Relaxed structures from a DFT study of SiH2Cl2 adsorbed on bare β-Ga2O3(010)

They can include metastable forms and reference structures, such as a clean host or a free molecule. Learned potentials proposed many of the starting structures, and made any amorphous part.

A slab (Cl2Ga48H2O72Si), relaxed in r2SCAN+rVV10 with the first 40 atoms held:
125
Lattice="11.595 0 0 -2.9132 11.8541 0 0 0 29" pbc="T T F"
O 1.456 0.069 5.014
O 7.253 0.069 5.014
O 1.499 3.641 5.036
O 7.296 3.641 5.036
O 4.134 3.983 5
O 9.931 3.983 5
O -1.263 7.878 5.001
O 4.535 7.878 5.001
O 1.372 8.219 5.035
O 7.17 8.219 5.035
O 1.415 11.791 5.014
O 7.213 11.791 5.014
Ga 1.415 1.8 5.404
Ga 7.213 1.8 5.404
Ga -0.049 4.481 5.366
Ga 5.748 4.481 5.366
Ga 2.92 7.38 5.366
Ga 8.718 7.38 5.366
Ga 1.456 10.06 5.404
Ga 7.253 10.06 5.404
Ga 4.34 0.983 6.488
Ga 10.137 0.983 6.488
Ga 3.006 4.064 6.47
Ga 8.803 4.064 6.47
Ga -0.135 7.796 6.471
Ga 5.663 7.796 6.471
Ga -1.469 10.877 6.488
Ga 4.329 10.877 6.488
O 0.099 5.854 6.574
O 5.896 5.854 6.574
O 2.772 6.006 6.574
O 8.57 6.006 6.574
O 0.068 2.008 6.723
O 5.866 2.008 6.723
O 2.818 2.07 6.684
O 8.616 2.07 6.684
O 0.053 9.79 6.684
O 5.85 9.79 6.684
O 2.803 9.852 6.723
O 8.6 9.852 6.723
O 4.211 4.097 8.044
O 1.475 0.015 8.063
O 4.28 0.019 8.096
O 1.571 3.907 8.133
O 7.373 3.883 8.124
O 9.98 4.085 8.071
O -1.292 7.759 8.091
O 4.479 7.762 8.069
O 1.315 7.967 8.147
O 7.095 7.952 8.117
O 4.378 11.841 8.096
O 7.185 11.85 8.084
Ga 1.321 1.923 8.239
Ga 7.138 1.903 8.238
Ga 0.002 4.931 8.199
Ga 5.838 4.934 8.195
Ga 2.855 6.928 8.204
Ga 8.668 6.938 8.204
Ga 7.322 9.934 8.233
Ga 1.542 9.946 8.25
Ga 3.065 4.068 9.525
Ga -1.457 10.769 9.521
Ga 10.125 1.027 9.582
Ga 4.334 1.075 9.576
O 8.57 2.046 9.646
O 2.78 2.145 9.648
Ga 8.793 4.022 9.579
Ga -0.129 7.832 9.621
Ga 5.652 7.804 9.563
O 0.102 9.779 9.622
Ga 4.337 10.812 9.6
O 5.963 1.903 9.726
O 0.11 1.955 9.727
O 0.069 5.923 9.74
O 5.84 5.9 9.738
O 8.634 5.928 9.719
O 5.89 9.755 9.656
O 8.543 9.893 9.687
O 2.807 5.946 9.752
O 2.695 10.006 9.759
O 1.652 0.048 10.931
O 4.261 3.943 11.092
O 10.073 3.917 11.069
O 4.373 7.931 11.095
O 7.128 11.834 11.116
O 4.288 0.208 11.205
Ga 1.37 1.876 11.242
O 7.38 3.829 11.168
O -1.381 7.842 11.158
O 1.269 8.047 11.236
O 7.156 7.951 11.154
O 4.441 11.729 11.217
Ga 7.187 1.813 11.309
O 1.418 3.814 11.281
Ga 5.852 4.902 11.342
Ga -0.044 4.951 11.296
Ga 7.399 9.909 11.289
Ga 1.459 10.143 11.339
Ga 8.675 6.841 11.356
Ga 2.808 6.972 11.352
Ga 4.442 1.544 12.439
Ga 2.928 4.151 12.411
Ga 5.726 7.699 12.414
Ga 4.258 10.34 12.415
Ga 10.263 1.144 12.505
Ga 8.833 3.995 12.493
Ga -0.145 8.126 12.532
O -0.126 10.019 12.523
Ga -1.683 11.042 12.492
O 8.741 2.077 12.62
O 8.514 10 12.741
O 0.423 1.112 12.845
O 6.069 2.003 12.793
O 2.862 2.318 12.797
O 8.661 5.764 12.802
O 2.723 5.872 12.795
O 5.73 5.966 12.8
O -0.113 6.053 12.809
O 5.809 9.524 12.796
O 2.614 9.956 12.79
Cl 10.619 3.608 14.231
Si -0.232 5.742 14.433
Cl 0.375 8.04 14.725
H 0.988 5.318 15.129
H -1.447 6.087 15.167

A slab (Cl2Ga48H2O72Si), relaxed in r2SCAN+rVV10 with the first 40 atoms held:
125
Lattice="11.595 0 0 -2.9132 11.8541 0 0 0 29" pbc="T T F"
O 1.456 0.069 5.014
O 7.253 0.069 5.014
O 1.499 3.641 5.036
O 7.296 3.641 5.036
O 4.134 3.983 5
O 9.931 3.983 5
O -1.263 7.878 5.001
O 4.535 7.878 5.001
O 1.372 8.219 5.035
O 7.17 8.219 5.035
O 1.415 11.791 5.014
O 7.213 11.791 5.014
Ga 1.415 1.8 5.404
Ga 7.213 1.8 5.404
Ga -0.049 4.481 5.366
Ga 5.748 4.481 5.366
Ga 2.92 7.38 5.366
Ga 8.718 7.38 5.366
Ga 1.456 10.06 5.404
Ga 7.253 10.06 5.404
Ga 4.34 0.983 6.488
Ga 10.137 0.983 6.488
Ga 3.006 4.064 6.47
Ga 8.803 4.064 6.47
Ga -0.135 7.796 6.471
Ga 5.663 7.796 6.471
Ga -1.469 10.877 6.488
Ga 4.329 10.877 6.488
O 0.099 5.854 6.574
O 5.896 5.854 6.574
O 2.772 6.006 6.574
O 8.57 6.006 6.574
O 0.068 2.008 6.723
O 5.866 2.008 6.723
O 2.818 2.07 6.684
O 8.616 2.07 6.684
O 0.053 9.79 6.684
O 5.85 9.79 6.684
O 2.803 9.852 6.723
O 8.6 9.852 6.723
O 1.493 0.008 8.08
O 4.299 0.013 8.095
O 1.563 3.897 8.124
O 7.356 3.886 8.138
O 4.187 4.088 8.061
O 9.969 4.089 8.062
O -1.301 7.775 8.076
O 4.483 7.769 8.062
O 1.311 7.975 8.142
O 7.106 7.964 8.126
O 4.37 11.841 8.097
O 7.179 11.851 8.08
Ga 1.334 1.919 8.239
Ga 7.127 1.903 8.247
Ga -0.001 4.924 8.19
Ga 5.809 4.928 8.198
Ga 2.858 6.933 8.198
Ga 8.67 6.938 8.193
Ga 7.339 9.941 8.242
Ga 1.541 9.953 8.246
Ga 4.329 1.047 9.593
Ga 10.116 1.044 9.567
O 8.555 2.054 9.64
Ga 3.015 4.046 9.554
Ga 8.783 4.023 9.568
Ga -0.12 7.843 9.588
Ga 5.654 7.809 9.554
O 0.11 9.802 9.646
Ga -1.447 10.828 9.574
Ga 4.342 10.808 9.596
O 0.129 1.911 9.709
O 5.949 1.897 9.742
O 2.776 2.093 9.655
O 0.038 5.93 9.714
O 2.823 5.946 9.728
O 5.857 5.91 9.731
O 8.636 5.941 9.723
O 5.898 9.762 9.66
O 8.548 9.942 9.714
O 2.719 9.957 9.744
O 10.052 3.896 11.027
O 10.014 0.015 11.114
O 1.496 3.867 11.137
O 4.263 3.958 11.095
O 4.415 7.902 11.095
O -1.372 7.963 11.099
O -1.354 11.846 11.131
O 4.25 0.117 11.202
O 7.376 3.865 11.215
O 1.303 7.97 11.224
O 7.192 7.995 11.159
O 4.418 11.738 11.205
Ga 7.129 1.819 11.337
Ga 1.298 1.891 11.3
Ga -0.036 4.91 11.256
Ga 5.829 4.923 11.341
Ga 2.857 6.926 11.338
Ga 8.716 6.942 11.281
Ga 1.541 10.035 11.335
Ga 7.369 9.972 11.299
Ga 4.369 1.468 12.432
Ga 2.916 4.135 12.411
Ga 5.763 7.722 12.417
Ga 4.3 10.387 12.437
Ga -1.516 10.585 12.442
Ga 10.195 1.23 12.453
Ga 8.835 3.929 12.481
Ga -0.12 7.88 12.522
O 0.064 9.789 12.624
O 8.62 2.051 12.656
O 0.184 1.843 12.785
O 5.98 1.967 12.788
O 2.816 2.301 12.76
O 8.858 5.849 12.76
O 2.772 5.861 12.8
O -0.22 5.974 12.757
O 5.87 5.994 12.797
O 5.852 9.557 12.764
O 2.69 9.88 12.79
O 8.451 10.122 12.801
H 10.05 4.021 13.672
Si 10.098 5.635 14.049
Cl -1.316 7.901 14.498
H -0.44 5.328 15.034
Cl 8.49 5.346 15.461

A slab (Cl2Ga48H2O72Si), relaxed in r2SCAN+rVV10 with the first 40 atoms held:
125
Lattice="11.595 0 0 -2.9132 11.8541 0 0 0 29" pbc="T T F"
O 1.456 0.069 5.014
O 7.253 0.069 5.014
O 1.499 3.641 5.036
O 7.296 3.641 5.036
O 4.134 3.983 5
O 9.931 3.983 5
O -1.263 7.878 5.001
O 4.535 7.878 5.001
O 1.372 8.219 5.035
O 7.17 8.219 5.035
O 1.415 11.791 5.014
O 7.213 11.791 5.014
Ga 1.415 1.8 5.404
Ga 7.213 1.8 5.404
Ga -0.049 4.481 5.366
Ga 5.748 4.481 5.366
Ga 2.92 7.38 5.366
Ga 8.718 7.38 5.366
Ga 1.456 10.06 5.404
Ga 7.253 10.06 5.404
Ga 4.34 0.983 6.488
Ga 10.137 0.983 6.488
Ga 3.006 4.064 6.47
Ga 8.803 4.064 6.47
Ga -0.135 7.796 6.471
Ga 5.663 7.796 6.471
Ga -1.469 10.877 6.488
Ga 4.329 10.877 6.488
O 0.099 5.854 6.574
O 5.896 5.854 6.574
O 2.772 6.006 6.574
O 8.57 6.006 6.574
O 0.068 2.008 6.723
O 5.866 2.008 6.723
O 2.818 2.07 6.684
O 8.616 2.07 6.684
O 0.053 9.79 6.684
O 5.85 9.79 6.684
O 2.803 9.852 6.723
O 8.6 9.852 6.723
O 9.992 4.069 8.034
O -1.306 7.773 8.049
O 4.279 0.043 8.129
O 7.281 0.001 8.091
O 10.095 0.019 8.119
O 1.583 3.868 8.131
O 7.354 3.87 8.128
O 4.21 4.061 8.053
O 4.49 7.78 8.057
O 1.326 7.992 8.112
O 7.124 7.983 8.133
O -1.423 11.846 8.108
Ga 1.333 1.891 8.181
Ga 0.016 4.901 8.175
Ga 5.824 4.934 8.198
Ga 2.868 6.942 8.19
Ga 8.67 6.929 8.198
Ga 7.11 1.899 8.268
Ga 1.543 9.983 8.25
Ga 7.345 9.97 8.263
Ga 3.043 4.032 9.531
Ga 8.822 3.986 9.528
Ga -0.103 7.831 9.521
Ga 5.69 7.862 9.537
O 0.066 1.916 9.633
O 8.56 2.054 9.642
O 0.109 9.802 9.644
O 5.902 9.81 9.634
Ga -1.43 10.828 9.637
Ga 4.367 10.859 9.614
Ga 4.322 0.996 9.703
Ga 10.063 0.985 9.681
O 2.747 2.06 9.696
O 0.102 5.911 9.673
O 2.867 5.928 9.706
O 5.838 5.939 9.716
O 8.616 5.888 9.688
O 2.729 10.043 9.749
O 5.937 1.84 9.781
O 8.545 10.002 9.753
O 10.089 3.935 11.031
O -1.354 7.832 11.006
O 1.404 7.987 11.047
Ga 1.231 1.88 11.051
O 7.278 3.818 11.145
O 4.246 3.939 11.081
O 4.469 7.979 11.069
O 7.246 8.006 11.137
O 1.558 0.017 11.218
O 1.508 3.815 11.196
O 4.503 11.797 11.247
O 4.183 0.064 11.31
O 10.162 0.071 11.313
Ga 5.808 4.946 11.308
Ga -0.009 4.975 11.275
Ga 8.716 6.849 11.297
Ga 2.938 6.972 11.272
Ga 7.02 1.858 11.43
Ga 1.603 9.964 11.352
Ga 7.547 9.971 11.428
Ga -0.027 7.709 12.327
Ga 8.748 4.07 12.356
Ga 2.975 4.274 12.381
Ga 5.825 7.728 12.379
Ga 4.412 10.402 12.446
O 0.125 9.511 12.623
O 8.653 2.256 12.688
Ga -1.278 10.66 12.655
Ga 4.268 1.109 12.839
Ga 10.068 1.096 12.847
O 0.278 1.887 12.8
O 5.812 1.93 12.845
O 8.691 5.799 12.767
O 0.037 5.989 12.765
O 2.89 5.984 12.779
O 5.794 5.999 12.774
O 5.963 9.559 12.763
O 2.783 9.924 12.792
O 8.734 9.934 12.825
O 2.812 2.571 13.222
Si 1.28 2.55 13.95
H 0.972 3.993 14.097
Cl 0.117 11.779 14.334
Cl 9.924 0.192 14.777
H 1.204 1.834 15.223
